Relaxed surfaces of V4C3 (R-3m)

Miller indices refer to the conventional cell with roughly a = 2.9 Å, c = 27.4 Å. A slab's termination, or an adsorbate's site, needn't be the most stable one. Unless it was free, the lattice is the bulk crystal's, which may come from another functional.

A (10-17) slab (15 C and 20 V atoms), relaxed in r2SCAN:
35
Lattice="2.9082 0 0 -1.4541 10.9894 0 0 0 23.5627" pbc="T T F"
C 0 10.877 7.373
C 1.454 2.832 7.478
C 1.454 5.777 7.544
V 1.454 9.576 7.496
V 0 1.412 7.606
V 0 4.257 7.73
V 0 7.076 7.791
V 0 10.909 9.483
C 0 1.271 9.576
V 1.454 2.725 9.646
C 0 4.208 9.642
C 0 7.176 9.745
V 1.454 5.701 9.769
V 1.454 8.549 9.849
V 0 1.293 11.587
C 1.454 2.632 11.708
V 0 4.113 11.72
C 1.454 5.602 11.781
V 0 7.091 11.843
C 1.454 8.572 11.855
V 0 9.911 11.976
V 1.454 2.656 13.714
C 0 4.028 13.817
V 1.454 5.503 13.793
C 0 6.996 13.92
V 1.454 8.479 13.917
C 0 9.933 13.986
V 0 0.296 14.079
V 0 4.128 15.771
V 0 6.948 15.833
C 1.454 5.427 16.019
V 0 9.792 15.957
V 1.454 1.629 16.066
C 1.454 8.372 16.085
C 0 0.327 16.19

A (1 0 -1 10) slab (18 C and 24 V atoms), relaxed in r2SCAN:
42
Lattice="2.9082 0 0 0 12.5184 0 0 0 24.8882" pbc="T T F"
C 1.454 1.148 7.316
V 0 2.418 7.368
C 1.454 10.755 7.737
V 0 12.18 7.758
C 1.454 7.84 8.122
V 0 9.373 8.104
V 0 6.563 8.428
V 1.454 4.289 9.137
C 0 2.913 9.228
V 1.454 1.453 9.508
C 0 12.472 9.651
V 1.454 11.017 9.902
C 0 9.562 10.064
V 1.454 8.212 10.201
V 0 5.986 10.98
C 1.454 4.62 11.087
V 0 3.141 11.299
C 1.454 1.682 11.519
V 0 0.216 11.699
C 1.454 11.261 11.939
V 0 9.919 12.039
V 1.454 7.667 12.849
C 0 6.324 12.949
V 1.454 4.851 13.189
C 0 3.385 13.37
V 1.454 1.926 13.589
C 0 0.447 13.802
V 1.454 11.599 13.908
V 0 9.374 14.688
C 1.454 8.024 14.824
V 0 6.569 14.986
C 1.454 5.114 15.237
V 0 3.614 15.38
C 1.454 2.154 15.66
V 0 0.778 15.752
V 1.454 11.022 16.46
V 1.454 8.212 16.784
C 0 9.745 16.766
V 1.454 5.406 17.13
C 0 6.83 17.151
V 1.454 2.649 17.52
C 0 3.919 17.572

A (10-14) slab (15 C and 20 V atoms), relaxed in r2SCAN:
35
Lattice="2.9082 0 0 0 9.8746 0 0 0 26.3755" pbc="T T F"
V 0 3.103 7.631
C 1.454 4.354 7.691
V 0 5.793 8.257
C 1.454 7.188 8.407
V 0 8.522 8.948
C 1.454 0.148 9.051
V 0 1.411 9.495
V 1.454 3.922 9.764
C 0 5.237 10.142
V 1.454 6.643 10.504
C 0 8.095 10.815
V 1.454 9.535 11.243
C 0 1.099 11.495
V 1.454 2.395 11.89
V 0 4.843 12.1
C 1.454 6.122 12.507
V 0 7.577 12.804
C 1.454 9.018 13.188
V 0 0.585 13.571
C 1.454 2.039 13.868
V 0 3.319 14.276
V 1.454 5.767 14.485
C 0 7.062 14.881
V 1.454 8.501 15.133
C 0 0.067 15.56
V 1.454 1.519 15.871
C 0 2.925 16.234
V 1.454 4.24 16.611
V 0 6.75 16.88
C 1.454 8.013 17.324
V 0 9.514 17.427
C 1.454 0.973 17.968
V 0 2.369 18.118
C 1.454 3.807 18.685
V 0 5.058 18.745
